Relaxed structures: Fm-3m Al(100) on Fm-3m CeO2(111)

5 cells of Al(100) on 3 of CeO2(111), with [001] along [10-1]; the film is strained by +0.2% and −3.6% in the plane and +2.1% along its normal. The learned potential PET-MAD placed the film on the substrate, for up to three pairs of terminations. DFT then relaxed up to 6 Å on each side of the interface, with the rest of the substrate held and the rest of the film rigid, and the same atoms of each slab alone.

The interface (Al30Ce18O36), relaxed in r2SCAN+rVV10:
84
Lattice="3.8341 0 0 -1.917 9.9612 0 0 0 43.2" pbc="T T F"
O 0.004 0.002 6.874
O 1.921 3.322 6.874
O 0.004 6.642 6.874
Ce 1.919 1.106 7.629
Ce 0.002 4.427 7.629
Ce 1.919 7.747 7.629
O 0.002 2.215 8.428
O 1.919 5.535 8.428
O 0.002 8.855 8.428
O 1.918 1.107 9.949
O 0.001 4.428 9.949
O 1.918 7.748 9.949
Ce -0.002 2.216 10.745
Ce 1.915 5.536 10.745
Ce -0.002 8.856 10.745
O 0 0 11.519
O 1.917 3.32 11.519
O 0 6.641 11.519
O 0 2.214 13.082
O 1.917 5.534 13.082
O 0 8.854 13.082
Ce 0 0 13.864
Ce 1.917 3.32 13.864
Ce 0 6.641 13.864
O 1.917 1.107 14.647
O 0 4.427 14.647
O 1.917 7.748 14.647
O 0 0 16.212
O 1.917 3.32 16.212
O 0 6.641 16.212
Ce 1.917 1.107 16.995
Ce 0 4.427 16.995
Ce 1.917 7.748 16.995
O 0 2.214 17.777
O 1.917 5.534 17.777
O 0 8.854 17.777
O 1.911 1.11 19.364
O 0.004 4.415 19.391
O 1.912 7.75 19.386
Ce 0.004 2.205 20.092
Ce 1.917 5.526 20.104
Ce -0.012 8.863 20.089
O 3.808 0.039 20.999
O 1.933 3.272 21.04
O -0.002 6.636 20.995
O 1.914 5.47 22.624
O -0.04 8.887 22.573
O 0.039 2.231 22.815
Ce -0.036 6.67 23.203
Ce 1.887 9.896 23.228
Ce 1.956 3.34 23.25
O 1.767 7.738 24.239
O 2.117 0.768 24.82
O 0.178 4.691 24.831
Al 1.479 7.713 26.023
Al 2.998 1.797 26.134
Al 1.089 3.711 26.212
Al -0.581 5.67 26.234
Al -0.571 9.764 26.222
Al 1.232 1.746 28.219
Al -0.687 3.726 28.241
Al 1.278 5.751 28.168
Al -0.594 7.717 28.168
Al 1.286 9.7 28.164
Al 3.167 1.735 30.241
Al -0.643 5.746 30.232
Al 1.281 7.724 30.237
Al -0.644 9.694 30.231
Al 1.251 3.754 30.253
Al 1.271 1.748 32.302
Al -0.646 3.74 32.302
Al 1.271 5.732 32.302
Al -0.646 7.725 32.302
Al 1.271 9.717 32.302
Al 3.189 1.748 34.346
Al 1.272 3.74 34.346
Al -0.645 5.732 34.346
Al 1.272 7.724 34.346
Al -0.645 9.717 34.346
Al 1.272 1.747 36.404
Al -0.645 3.739 36.404
Al 1.272 5.731 36.404
Al -0.645 7.724 36.404
Al 1.272 9.716 36.404

The strained slab of Fm-3m Al(100) alone (Al30), relaxed in r2SCAN+rVV10:
30
Lattice="3.8341 0 0 -1.917 9.9612 0 0 0 24" pbc="T T F"
Al 3.173 1.734 6.887
Al 1.256 3.726 6.887
Al -0.661 5.718 6.887
Al 1.256 7.711 6.887
Al -0.661 9.703 6.887
Al 1.255 1.734 8.92
Al -0.662 3.726 8.92
Al 1.255 5.718 8.92
Al -0.662 7.71 8.92
Al 1.255 9.703 8.92
Al 3.173 1.733 10.957
Al 1.255 3.726 10.957
Al -0.662 5.718 10.957
Al 1.255 7.71 10.957
Al -0.662 9.702 10.957
Al 1.255 1.733 13.019
Al -0.662 3.725 13.019
Al 1.255 5.717 13.019
Al -0.662 7.71 13.019
Al 1.255 9.702 13.019
Al 3.173 1.733 15.063
Al 1.256 3.725 15.063
Al -0.661 5.717 15.063
Al 1.256 7.709 15.063
Al -0.661 9.702 15.063
Al 1.256 1.732 17.122
Al -0.661 3.724 17.122
Al 1.256 5.716 17.122
Al -0.661 7.709 17.122
Al 1.256 9.701 17.122
